Relaxed point defects in AlCdSnGaAs4 (I-4)

Each is one defect in a periodic cell, named by the atoms that it adds and removes. Nearby atoms may have rearranged, and its site needn't be the most stable one. Unless it was free, the lattice is the bulk crystal's, which may come from another functional.

Ga in place of one Sn atom (Al16As64Cd16Ga17Sn15, charge -1), relaxed in r2SCAN:
128
Lattice="0 -11.7743 -11.7114 -11.7743 0 -11.7114 11.7743 0 -11.7114" pbc="T T T"
Ga 2.898 -11.728 -32.189
As 1.533 -10.21 -30.81
Cd -5.885 -11.773 -29.271
Cd 0.038 -11.736 -29.314
Al 2.911 -8.852 -29.323
As -1.481 -10.166 -27.843
As 4.391 -10.154 -27.839
As 1.481 -7.499 -27.844
Sn -2.939 -11.768 -26.355
Ga 0 -8.832 -26.376
Sn 2.936 -5.895 -26.354
As -4.56 -10.303 -24.873
As 1.329 -10.3 -24.877
As 7.225 -10.291 -24.865
As -1.331 -7.363 -24.879
As 4.558 -7.359 -24.873
As 1.332 -4.412 -24.872
Al -5.895 -11.769 -23.424
Al 11.75 -11.744 -23.398
Cd 8.871 -8.871 -23.364
Cd -2.946 -8.829 -23.414
Cd 2.946 -8.835 -23.413
Al -0.002 -5.889 -23.435
Cd -2.944 -2.936 -23.412
Cd 2.94 -2.94 -23.402
As -7.359 -10.44 -21.974
As -1.459 -10.446 -21.975
As 4.432 -10.447 -21.974
As -4.431 -7.217 -21.974
As 1.46 -7.218 -21.975
As 7.36 -7.223 -21.973
As -1.458 -4.556 -21.975
As 4.432 -4.558 -21.973
As 1.458 -1.322 -21.974
As 10.403 -10.376 -21.893
Ga 8.875 -11.733 -20.528
Sn -5.898 -8.83 -20.494
Sn -0.001 -8.831 -20.493
Sn 5.897 -8.832 -20.494
Ga -2.946 -5.885 -20.506
Ga 2.945 -5.885 -20.501
Ga 8.876 -5.934 -20.478
Sn -0.001 -2.933 -20.492
Sn 5.887 -2.944 -20.481
As 10.24 -7.453 -19.098
As -4.279 -10.305 -19.016
As 1.612 -10.306 -19.015
As 7.505 -10.307 -19.017
As -7.508 -7.356 -19.016
As -1.613 -7.356 -19.014
As 4.278 -7.357 -19.015
As -4.276 -4.415 -19.018
As 1.613 -4.414 -19.016
As 7.515 -4.43 -19.026
As -1.61 -1.459 -19.015
As 4.259 -1.457 -19.025
Al -2.944 -8.834 -17.573
Al 2.945 -8.829 -17.573
Al 8.863 -8.813 -17.612
Cd -5.892 -5.892 -17.56
Cd 0.004 -5.885 -17.551
Cd 5.898 -5.885 -17.554
Cd 11.735 -5.929 -17.601
Al 8.83 -2.953 -17.574
Al -2.938 -2.939 -17.582
Al 2.945 -2.936 -17.575
Cd 5.878 -0.003 -17.554
As -1.484 -10.16 -16.112
As 4.403 -10.162 -16.117
As -4.402 -7.5 -16.118
As 1.486 -7.502 -16.113
As 7.385 -7.509 -16.129
As -7.374 -4.274 -16.118
As -1.487 -4.272 -16.116
As 4.405 -4.273 -16.12
As 10.3 -4.284 -16.126
As -4.401 -1.616 -16.119
As 1.475 -1.605 -16.127
As 7.372 -1.614 -16.12
Ga -5.89 -8.836 -14.651
Ga 5.89 -8.825 -14.651
Sn 2.935 -11.767 -14.628
Ga 0 -8.83 -14.633
Sn -2.937 -5.894 -14.629
Sn 2.946 -5.884 -14.632
Sn 8.829 -5.886 -14.644
Ga -5.889 -2.944 -14.647
Ga 0.005 -2.945 -14.647
Ga 5.887 -2.943 -14.649
Sn 2.944 -0.001 -14.645
Sn 8.828 -0.001 -14.631
As 4.549 -7.369 -13.156
As -4.557 -4.415 -13.159
As 1.326 -4.423 -13.153
As 7.219 -4.413 -13.161
As -7.22 -1.472 -13.16
As -1.334 -1.476 -13.162
As 4.555 -1.473 -13.162
As 10.449 -1.463 -13.154
As 1.332 -10.295 -13.144
As -1.333 -7.365 -13.146
Cd 2.907 -8.789 -11.653
Al -5.88 -5.895 -11.712
Al 0.025 -5.918 -11.687
Al 5.881 -5.886 -11.722
Cd 2.946 -2.951 -11.7
Cd -2.94 -2.949 -11.69
Al 0.002 -0.002 -11.723
Al 5.894 -0.001 -11.722
As -1.457 -4.566 -10.263
As 4.418 -4.571 -10.257
As -4.432 -1.33 -10.261
As 1.458 -1.334 -10.262
As 7.358 -1.317 -10.257
As 1.371 -7.286 -10.181
Ga 0 -8.831 -8.789
Ga 2.898 -5.928 -8.817
Sn -0.001 -2.955 -8.78
Sn 5.886 -2.943 -8.792
Ga -2.946 -0.002 -8.79
Ga 2.944 -0.002 -8.794
As 1.608 -4.43 -7.303
As -1.614 -1.474 -7.304
As 4.273 -1.473 -7.305
Al 2.937 -2.951 -5.87
Cd -0.003 -0.003 -5.839
As 1.487 -1.616 -4.405
Ga -0.006 -2.942 -2.935
